Relaxed surfaces of ZnTi3N2 (P63/mmc)

Miller indices refer to the conventional cell with roughly a = 3.0 Å, c = 18.3 Å. A slab's termination, or an adsorbate's site, needn't be the most stable one. Unless it was free, the lattice is the bulk crystal's, which may come from another functional.

A (10-10) slab (16 N, 24 Ti and 8 Zn atoms), relaxed in RPBE:
48
Lattice="3.0626 0 0 0 18.2411 0 0 0 27.9613" pbc="T T F"
Zn 0 4.56 8.23
Ti 1.531 2.239 8.488
Ti 1.531 6.882 8.488
N 0 1.068 9.084
N 0 8.052 9.084
Ti 1.531 0 10.138
Ti 1.531 9.121 10.138
Zn 1.531 4.56 10.401
Ti 0 2.308 10.881
Ti 0 6.813 10.881
N 0 10.464 10.874
N 0 16.898 10.874
N 1.531 1.208 11.796
N 1.531 7.913 11.796
Ti 1.531 11.417 11.787
Ti 1.531 15.945 11.787
Ti 0 0.003 12.691
Zn 0 4.56 12.718
Ti 0 9.118 12.691
Zn 0 13.681 12.713
Ti 1.531 2.325 13.499
Ti 1.531 6.795 13.499
N 1.531 10.401 13.533
N 1.531 16.96 13.533
N 0 1.281 14.429
N 0 7.84 14.429
Ti 0 11.446 14.463
Ti 0 15.916 14.463
Zn 1.531 4.56 15.248
Zn 1.531 13.681 15.243
Ti 1.531 9.123 15.27
Ti 1.531 18.238 15.27
Ti 0 2.297 16.175
Ti 0 6.824 16.175
N 0 10.328 16.166
N 0 17.033 16.166
N 1.531 1.343 17.087
N 1.531 7.777 17.087
Ti 1.531 11.428 17.081
Ti 1.531 15.933 17.081
Zn 0 13.681 17.56
Ti 0 0 17.823
Ti 0 9.121 17.823
N 1.531 10.189 18.877
N 1.531 17.173 18.877
Ti 0 11.36 19.473
Ti 0 16.002 19.473
Zn 1.531 13.681 19.731

A (10-10) slab with H added as an adsorbate (1 H, 32 N, 48 Ti and 16 Zn atoms), relaxed in RPBE with the first 48 atoms held:
97
Lattice="6.1251 0 0 0 18.2411 0 0 0 27.9613" pbc="T T F"
Zn 0 4.56 6.98
Zn 3.063 4.56 6.98
Ti 1.531 2.239 7.238
Ti 4.594 2.239 7.238
Ti 1.531 6.882 7.238
Ti 4.594 6.882 7.238
N 0 1.068 7.834
N 3.063 1.068 7.834
N 0 8.052 7.834
N 3.063 8.052 7.834
Ti 1.531 0 8.888
Ti 4.594 0 8.888
Ti 1.531 9.121 8.888
Ti 4.594 9.121 8.888
Zn 1.531 4.56 9.151
Zn 4.594 4.56 9.151
Ti 0 2.308 9.631
Ti 3.063 2.308 9.631
Ti 0 6.813 9.631
Ti 3.063 6.813 9.631
N 0 10.464 9.624
N 3.063 10.464 9.624
N 0 16.898 9.624
N 3.063 16.898 9.624
N 1.531 1.208 10.546
N 4.594 1.208 10.546
N 1.531 7.913 10.546
N 4.594 7.913 10.546
Ti 1.531 11.417 10.537
Ti 4.594 11.417 10.537
Ti 1.531 15.945 10.537
Ti 4.594 15.945 10.537
Ti 0 0.003 11.441
Ti 3.063 0.003 11.441
Ti 0 9.118 11.441
Ti 3.063 9.118 11.441
Zn 0 4.56 11.468
Zn 3.063 4.56 11.468
Zn 0 13.681 11.463
Zn 3.063 13.681 11.463
Ti 1.531 2.325 12.249
Ti 4.594 2.325 12.249
Ti 1.531 6.795 12.249
Ti 4.594 6.795 12.249
N 1.531 10.401 12.283
N 4.594 10.401 12.283
N 1.531 16.96 12.283
N 4.594 16.96 12.283
N 3.064 1.279 13.178
N 6.123 1.279 13.178
N 3.064 7.843 13.177
N 6.124 7.843 13.177
Ti 3.064 11.449 13.211
Ti 6.124 11.45 13.211
Ti 3.064 15.91 13.2
Ti 6.124 15.91 13.2
Zn 1.531 4.558 14.001
Zn 4.594 4.559 14.002
Ti 1.531 9.123 14.016
Ti 4.594 9.131 14.023
Zn 1.531 13.68 14.036
Zn 4.594 13.68 14.041
Ti 1.531 18.237 14.015
Ti 4.594 18.228 14.023
Ti 0.001 2.288 14.927
Ti 3.062 2.288 14.927
Ti 0.001 6.829 14.922
Ti 3.062 6.829 14.922
N 3.073 10.344 14.921
N 6.115 10.344 14.921
N 3.073 17.016 14.912
N 6.115 17.016 14.912
N 1.531 1.332 15.837
N 4.594 1.334 15.836
N 1.531 7.78 15.831
N 4.594 7.776 15.832
Ti 1.531 11.415 15.816
Ti 1.531 15.95 15.792
Ti 4.594 15.891 15.849
Ti 4.594 11.461 15.865
Zn 0.106 13.675 16.499
Zn 2.956 13.675 16.499
Ti 3.075 9.132 16.572
Ti 6.113 9.132 16.572
Ti 3.071 18.224 16.573
Ti 6.117 18.224 16.573
N 1.531 10.173 17.577
N 4.594 10.19 17.649
N 1.531 17.15 17.599
N 4.594 17.165 17.642
Ti 0.017 15.99 18.233
Ti 3.046 15.99 18.233
Ti 0.036 11.343 18.265
Ti 3.026 11.343 18.265
Zn 4.594 13.67 18.57
Zn 1.532 13.81 18.984
H 1.53 11.983 19.447

A (10-10) slab with N added as an adsorbate (33 N, 48 Ti and 16 Zn atoms), relaxed in RPBE with the first 48 atoms held:
97
Lattice="6.1251 0 0 0 18.2411 0 0 0 27.9613" pbc="T T F"
Zn 0 4.56 6.98
Zn 3.063 4.56 6.98
Ti 1.531 2.239 7.238
Ti 4.594 2.239 7.238
Ti 1.531 6.882 7.238
Ti 4.594 6.882 7.238
N 0 1.068 7.834
N 3.063 1.068 7.834
N 0 8.052 7.834
N 3.063 8.052 7.834
Ti 1.531 0 8.888
Ti 4.594 0 8.888
Ti 1.531 9.121 8.888
Ti 4.594 9.121 8.888
Zn 1.531 4.56 9.151
Zn 4.594 4.56 9.151
Ti 0 2.308 9.631
Ti 3.063 2.308 9.631
Ti 0 6.813 9.631
Ti 3.063 6.813 9.631
N 0 10.464 9.624
N 3.063 10.464 9.624
N 0 16.898 9.624
N 3.063 16.898 9.624
N 1.531 1.208 10.546
N 4.594 1.208 10.546
N 1.531 7.913 10.546
N 4.594 7.913 10.546
Ti 1.531 11.417 10.537
Ti 4.594 11.417 10.537
Ti 1.531 15.945 10.537
Ti 4.594 15.945 10.537
Ti 0 0.003 11.441
Ti 3.063 0.003 11.441
Ti 0 9.118 11.441
Ti 3.063 9.118 11.441
Zn 0 4.56 11.468
Zn 3.063 4.56 11.468
Zn 0 13.681 11.463
Zn 3.063 13.681 11.463
Ti 1.531 2.325 12.249
Ti 4.594 2.325 12.249
Ti 1.531 6.795 12.249
Ti 4.594 6.795 12.249
N 1.531 10.401 12.283
N 4.594 10.401 12.283
N 1.531 16.96 12.283
N 4.594 16.96 12.283
N 3.063 1.279 13.178
N 6.124 1.279 13.178
N 3.064 7.845 13.178
N 6.124 7.845 13.178
Ti 3.067 11.45 13.211
Ti 6.121 11.45 13.211
Ti 3.066 15.909 13.2
Ti 6.122 15.909 13.2
Zn 1.531 4.559 13.996
Zn 4.594 4.558 13.997
Ti 1.531 9.123 14.02
Ti 4.594 9.136 14.032
Zn 1.531 13.685 14.031
Ti 1.531 18.232 14.017
Ti 4.594 18.226 14.023
Zn 4.594 13.68 14.059
Ti 0.001 2.288 14.927
Ti 3.061 2.288 14.927
Ti 0.001 6.826 14.919
Ti 3.061 6.826 14.919
N 3.084 10.354 14.938
N 6.104 10.354 14.938
N 3.073 17.014 14.914
N 6.115 17.014 14.914
N 1.531 1.335 15.835
N 4.594 1.338 15.833
N 1.531 7.77 15.82
N 4.594 7.772 15.831
Ti 1.531 11.398 15.778
Ti 1.531 15.944 15.796
Ti 4.594 15.896 15.844
Ti 4.594 11.457 15.889
Zn 0.151 13.667 16.518
Zn 2.912 13.667 16.518
Ti 3.088 9.133 16.578
Ti 6.099 9.133 16.578
Ti 3.07 18.227 16.572
Ti 6.118 18.227 16.572
N 1.531 10.165 17.498
N 1.531 17.164 17.599
N 4.594 17.167 17.634
N 4.594 10.165 17.67
Ti 0.021 16.006 18.244
Ti 3.041 16.006 18.244
Ti 0.142 11.345 18.389
Ti 2.921 11.345 18.389
Zn 4.594 13.737 18.495
Zn 1.531 13.891 19.28
N 1.531 11.902 19.55

A (10-10) slab (32 N, 48 Ti and 16 Zn atoms), relaxed in RPBE with the first 48 atoms held:
96
Lattice="6.1251 0 0 0 18.2411 0 0 0 27.9613" pbc="T T F"
Zn 0 4.56 6.98
Zn 3.063 4.56 6.98
Ti 1.531 2.239 7.238
Ti 4.594 2.239 7.238
Ti 1.531 6.882 7.238
Ti 4.594 6.882 7.238
N 0 1.068 7.834
N 3.063 1.068 7.834
N 0 8.052 7.834
N 3.063 8.052 7.834
Ti 1.531 0 8.888
Ti 4.594 0 8.888
Ti 1.531 9.121 8.888
Ti 4.594 9.121 8.888
Zn 1.531 4.56 9.151
Zn 4.594 4.56 9.151
Ti 0 2.308 9.631
Ti 3.063 2.308 9.631
Ti 0 6.813 9.631
Ti 3.063 6.813 9.631
N 0 10.464 9.624
N 3.063 10.464 9.624
N 0 16.898 9.624
N 3.063 16.898 9.624
N 1.531 1.208 10.546
N 4.594 1.208 10.546
N 1.531 7.913 10.546
N 4.594 7.913 10.546
Ti 1.531 11.417 10.537
Ti 4.594 11.417 10.537
Ti 1.531 15.945 10.537
Ti 4.594 15.945 10.537
Ti 0 0.003 11.441
Ti 3.063 0.003 11.441
Ti 0 9.118 11.441
Ti 3.063 9.118 11.441
Zn 0 4.56 11.468
Zn 3.063 4.56 11.468
Zn 0 13.681 11.463
Zn 3.063 13.681 11.463
Ti 1.531 2.325 12.249
Ti 4.594 2.325 12.249
Ti 1.531 6.795 12.249
Ti 4.594 6.795 12.249
N 1.531 10.401 12.283
N 4.594 10.401 12.283
N 1.531 16.96 12.283
N 4.594 16.96 12.283
N 0 1.281 13.178
N 3.063 1.281 13.178
N 0 7.839 13.178
N 3.063 7.839 13.178
Ti 0 11.445 13.214
Ti 3.062 11.445 13.214
Ti 0 15.917 13.214
Ti 3.062 15.917 13.214
Ti 1.531 -0.001 14.02
Ti 4.594 -0.001 14.02
Zn 1.531 4.56 13.996
Zn 4.594 4.56 13.996
Ti 1.531 9.121 14.021
Ti 4.594 9.122 14.02
Zn 1.531 13.681 13.991
Zn 4.594 13.681 13.994
Ti 0 2.3 14.923
Ti 3.063 2.3 14.923
Ti 0 6.821 14.923
Ti 3.062 6.821 14.923
N 0 10.327 14.916
N 3.063 10.327 14.916
N 0 17.035 14.916
N 3.063 17.035 14.916
N 1.531 1.345 15.836
N 4.594 1.346 15.836
N 1.531 7.775 15.836
N 4.594 7.774 15.836
Ti 1.531 11.426 15.831
Ti 4.594 11.426 15.834
Ti 1.531 15.935 15.831
Ti 4.594 15.935 15.834
Zn 0 13.681 16.3
Zn 3.062 13.681 16.3
Ti 3.064 0.003 16.572
Ti 6.124 0.003 16.572
Ti 3.064 9.118 16.572
Ti 6.124 9.118 16.572
N 1.531 10.185 17.626
N 4.594 10.182 17.629
N 1.531 17.175 17.626
N 4.594 17.179 17.628
Ti 0 11.356 18.223
Ti 3.063 11.356 18.223
Ti 3.063 16.005 18.222
Ti 6.124 16.005 18.222
Zn 1.531 13.679 18.474
Zn 4.594 13.681 18.475
